Relaxed structures: Ag2CuTaTe4

Hydrostatic pressure was applied to Ag2CuTaTe4. The atoms and the lattice relaxed at each pressure.

Ag2CuTaTe4 (P-42m), relaxed in vdW-DF2 (VASP):
{"group": "P-42m", "cell": {"a": 6.664, "c": 6.265}, "sites": [["Ag", "2e", 0, 0.5, 0], ["Cu", "1b", 0.5, 0.5, 0.5], ["Ta", "1d", 0.5, 0.5, 0], ["Te", "4n", 0.2649, 0.2649, 0.7384]]}

Ag2CuTaTe4 (P-42m), relaxed in r2SCAN+D3(BJ)-ATM (our DFT code):
{"group": "P-42m", "cell": {"a": 6.33, "c": 5.983}, "sites": [["Ag", "2e", 0, 0.5, 0], ["Cu", "1b", 0.5, 0.5, 0.5], ["Ta", "1d", 0.5, 0.5, 0], ["Te", "4n", 0.2597, 0.2597, 0.7327]]}

Ag2CuTaTe4 (P-42m), relaxed in r2SCANh (our DFT code):
{"group": "P-42m", "cell": {"a": 6.41, "c": 6.048}, "sites": [["Ag", "2e", 0, 0.5, 0], ["Cu", "1b", 0.5, 0.5, 0.5], ["Ta", "1d", 0.5, 0.5, 0], ["Te", "4n", 0.2638, 0.2638, 0.7371]]}

Ag2CuTaTe4 (P-42m), relaxed in rev-vdW-DF2 (CP2K):
{"group": "P-42m", "cell": {"a": 6.402, "c": 6.047}, "sites": [["Ag", "2e", 0, 0.5, 0], ["Cu", "1b", 0.5, 0.5, 0.5], ["Ta", "1d", 0.5, 0.5, 0], ["Te", "4n", 0.2586, 0.2586, 0.7328]]}

Ag2CuTaTe4 (P-42m), at 1.5 GPa, relaxed in r2SCAN (our DFT code):
{"group": "P-42m", "cell": {"a": 6.273, "c": 5.939}, "sites": [["Ag", "2e", 0, 0.5, 0], ["Cu", "1b", 0.5, 0.5, 0.5], ["Ta", "1d", 0.5, 0.5, 0], ["Te", "4n", 0.2574, 0.2574, 0.7304]]}

Ag2CuTaTe4 (P-42m), at 1.5 GPa, relaxed in PBEsol (our DFT code):
{"group": "P-42m", "cell": {"a": 6.149, "c": 5.848}, "sites": [["Ag", "2e", 0, 0.5, 0], ["Cu", "1b", 0.5, 0.5, 0.5], ["Ta", "1d", 0.5, 0.5, 0], ["Te", "4n", 0.2523, 0.2523, 0.7259]]}

Ag2CuTaTe4 (P-42m), at 1.5 GPa, relaxed in LDA (GPAW):
{"group": "P-42m", "cell": {"a": 6.048, "c": 5.776}, "sites": [["Ag", "2e", 0, 0.5, 0], ["Cu", "1b", 0.5, 0.5, 0.5], ["Ta", "1d", 0.5, 0.5, 0], ["Te", "4n", 0.25, 0.25, 0.7245]]}

Ag2CuTaTe4 (P-42m), at 1.5 GPa, relaxed in vdW-DF2 (VASP):
{"group": "P-42m", "cell": {"a": 6.494, "c": 6.136}, "sites": [["Ag", "2e", 0, 0.5, 0], ["Cu", "1b", 0.5, 0.5, 0.5], ["Ta", "1d", 0.5, 0.5, 0], ["Te", "4n", 0.2581, 0.2581, 0.7319]]}

Ag2CuTaTe4 (P-42m), at 1.5 GPa, relaxed in r2SCANh (our DFT code):
{"group": "P-42m", "cell": {"a": 6.283, "c": 5.947}, "sites": [["Ag", "2e", 0, 0.5, 0], ["Cu", "1b", 0.5, 0.5, 0.5], ["Ta", "1d", 0.5, 0.5, 0], ["Te", "4n", 0.2585, 0.2585, 0.732]]}

Ag2CuTaTe4 (P-42m), at 1.5 GPa, relaxed in HSE06 (VASP):
{"group": "P-42m", "cell": {"a": 6.311, "c": 5.986}, "sites": [["Ag", "2e", 0, 0.5, 0], ["Cu", "1b", 0.5, 0.5, 0.5], ["Ta", "1d", 0.5, 0.5, 0], ["Te", "4n", 0.2601, 0.2601, 0.7349]]}

Ag2CuTaTe4 (P-42m), at 1.5 GPa, relaxed in rev-vdW-DF2 (CP2K):
{"group": "P-42m", "cell": {"a": 6.28, "c": 5.949}, "sites": [["Ag", "2e", 0, 0.5, 0], ["Cu", "1b", 0.5, 0.5, 0.5], ["Ta", "1d", 0.5, 0.5, 0], ["Te", "4n", 0.2531, 0.2531, 0.7275]]}

Ag2CuTaTe4 (P-42m), at 3 GPa, relaxed in r2SCAN (our DFT code):
{"group": "P-42m", "cell": {"a": 6.177, "c": 5.861}, "sites": [["Ag", "2e", 0, 0.5, 0], ["Cu", "1b", 0.5, 0.5, 0.5], ["Ta", "1d", 0.5, 0.5, 0], ["Te", "4n", 0.253, 0.253, 0.7262]]}

Ag2CuTaTe4 (P-42m), at 3 GPa, relaxed in PBEsol (our DFT code):
{"group": "P-42m", "cell": {"a": 6.061, "c": 5.773}, "sites": [["Ag", "2e", 0, 0.5, 0], ["Cu", "1b", 0.5, 0.5, 0.5], ["Ta", "1d", 0.5, 0.5, 0], ["Te", "4n", 0.248, 0.248, 0.7216]]}

Ag2CuTaTe4 (P-42m), at 3 GPa, relaxed in LDA (GPAW):
{"group": "P-42m", "cell": {"a": 5.973, "c": 5.712}, "sites": [["Ag", "2e", 0, 0.5, 0], ["Cu", "1b", 0.5, 0.5, 0.5], ["Ta", "1d", 0.5, 0.5, 0], ["Te", "4n", 0.2462, 0.2462, 0.7207]]}

Ag2CuTaTe4 (P-42m), at 3 GPa, relaxed in vdW-DF2 (VASP):
{"group": "P-42m", "cell": {"a": 6.37, "c": 6.041}, "sites": [["Ag", "2e", 0, 0.5, 0], ["Cu", "1b", 0.5, 0.5, 0.5], ["Ta", "1d", 0.5, 0.5, 0], ["Te", "4n", 0.2528, 0.2528, 0.7268]]}

Ag2CuTaTe4 (P-42m), at 3 GPa, relaxed in r2SCANh (our DFT code):
{"group": "P-42m", "cell": {"a": 6.184, "c": 5.868}, "sites": [["Ag", "2e", 0, 0.5, 0], ["Cu", "1b", 0.5, 0.5, 0.5], ["Ta", "1d", 0.5, 0.5, 0], ["Te", "4n", 0.2541, 0.2541, 0.7278]]}

Ag2CuTaTe4 (P-42m), at 3 GPa, relaxed in HSE06 (VASP):
{"group": "P-42m", "cell": {"a": 6.202, "c": 5.895}, "sites": [["Ag", "2e", 0, 0.5, 0], ["Cu", "1b", 0.5, 0.5, 0.5], ["Ta", "1d", 0.5, 0.5, 0], ["Te", "4n", 0.2553, 0.2553, 0.7301]]}

Ag2CuTaTe4 (P-42m), at 3 GPa, relaxed in rev-vdW-DF2 (CP2K):
{"group": "P-42m", "cell": {"a": 6.184, "c": 5.873}, "sites": [["Ag", "2e", 0, 0.5, 0], ["Cu", "1b", 0.5, 0.5, 0.5], ["Ta", "1d", 0.5, 0.5, 0], ["Te", "4n", 0.2487, 0.2487, 0.7232]]}

Ag2CuTaTe4 (P-42m), at 6 GPa, relaxed in r2SCAN (our DFT code):
{"group": "P-42m", "cell": {"a": 6.03, "c": 5.741}, "sites": [["Ag", "2e", 0, 0.5, 0], ["Cu", "1b", 0.5, 0.5, 0.5], ["Ta", "1d", 0.5, 0.5, 0], ["Te", "4n", 0.2461, 0.2461, 0.7195]]}

Ag2CuTaTe4 (P-42m), at 6 GPa, relaxed in PBEsol (our DFT code):
{"group": "P-42m", "cell": {"a": 5.926, "c": 5.66}, "sites": [["Ag", "2e", 0, 0.5, 0], ["Cu", "1b", 0.5, 0.5, 0.5], ["Ta", "1d", 0.5, 0.5, 0], ["Te", "4n", 0.241, 0.241, 0.7147]]}

Ag2CuTaTe4 (P-42m), at 6 GPa, relaxed in LDA (GPAW):
{"group": "P-42m", "cell": {"a": 5.855, "c": 5.61}, "sites": [["Ag", "2e", 0, 0.5, 0], ["Cu", "1b", 0.5, 0.5, 0.5], ["Ta", "1d", 0.5, 0.5, 0], ["Te", "4n", 0.24, 0.24, 0.7144]]}

Ag2CuTaTe4 (P-42m), at 6 GPa, relaxed in vdW-DF2 (VASP):
{"group": "P-42m", "cell": {"a": 6.194, "c": 5.901}, "sites": [["Ag", "2e", 0, 0.5, 0], ["Cu", "1b", 0.5, 0.5, 0.5], ["Ta", "1d", 0.5, 0.5, 0], ["Te", "4n", 0.2449, 0.2449, 0.7191]]}

Ag2CuTaTe4 (P-42m), at 6 GPa, relaxed in r2SCAN+D3(BJ)-ATM (our DFT code):
{"group": "P-42m", "cell": {"a": 5.99, "c": 5.709}, "sites": [["Ag", "2e", 0, 0.5, 0], ["Cu", "1b", 0.5, 0.5, 0.5], ["Ta", "1d", 0.5, 0.5, 0], ["Te", "4n", 0.2442, 0.2442, 0.7176]]}

Ag2CuTaTe4 (P-42m), at 6 GPa, relaxed in r2SCANh (our DFT code):
{"group": "P-42m", "cell": {"a": 6.036, "c": 5.745}, "sites": [["Ag", "2e", 0, 0.5, 0], ["Cu", "1b", 0.5, 0.5, 0.5], ["Ta", "1d", 0.5, 0.5, 0], ["Te", "4n", 0.2472, 0.2472, 0.721]]}

Ag2CuTaTe4 (P-42m), at 6 GPa, relaxed in HSE06 (VASP):
{"group": "P-42m", "cell": {"a": 6.042, "c": 5.756}, "sites": [["Ag", "2e", 0, 0.5, 0], ["Cu", "1b", 0.5, 0.5, 0.5], ["Ta", "1d", 0.5, 0.5, 0], ["Te", "4n", 0.2478, 0.2478, 0.7225]]}

Ag2CuTaTe4 (P-42m), at 6 GPa, relaxed in rev-vdW-DF2 (CP2K):
{"group": "P-42m", "cell": {"a": 6.04, "c": 5.756}, "sites": [["Ag", "2e", 0, 0.5, 0], ["Cu", "1b", 0.5, 0.5, 0.5], ["Ta", "1d", 0.5, 0.5, 0], ["Te", "4n", 0.2417, 0.2417, 0.7164]]}
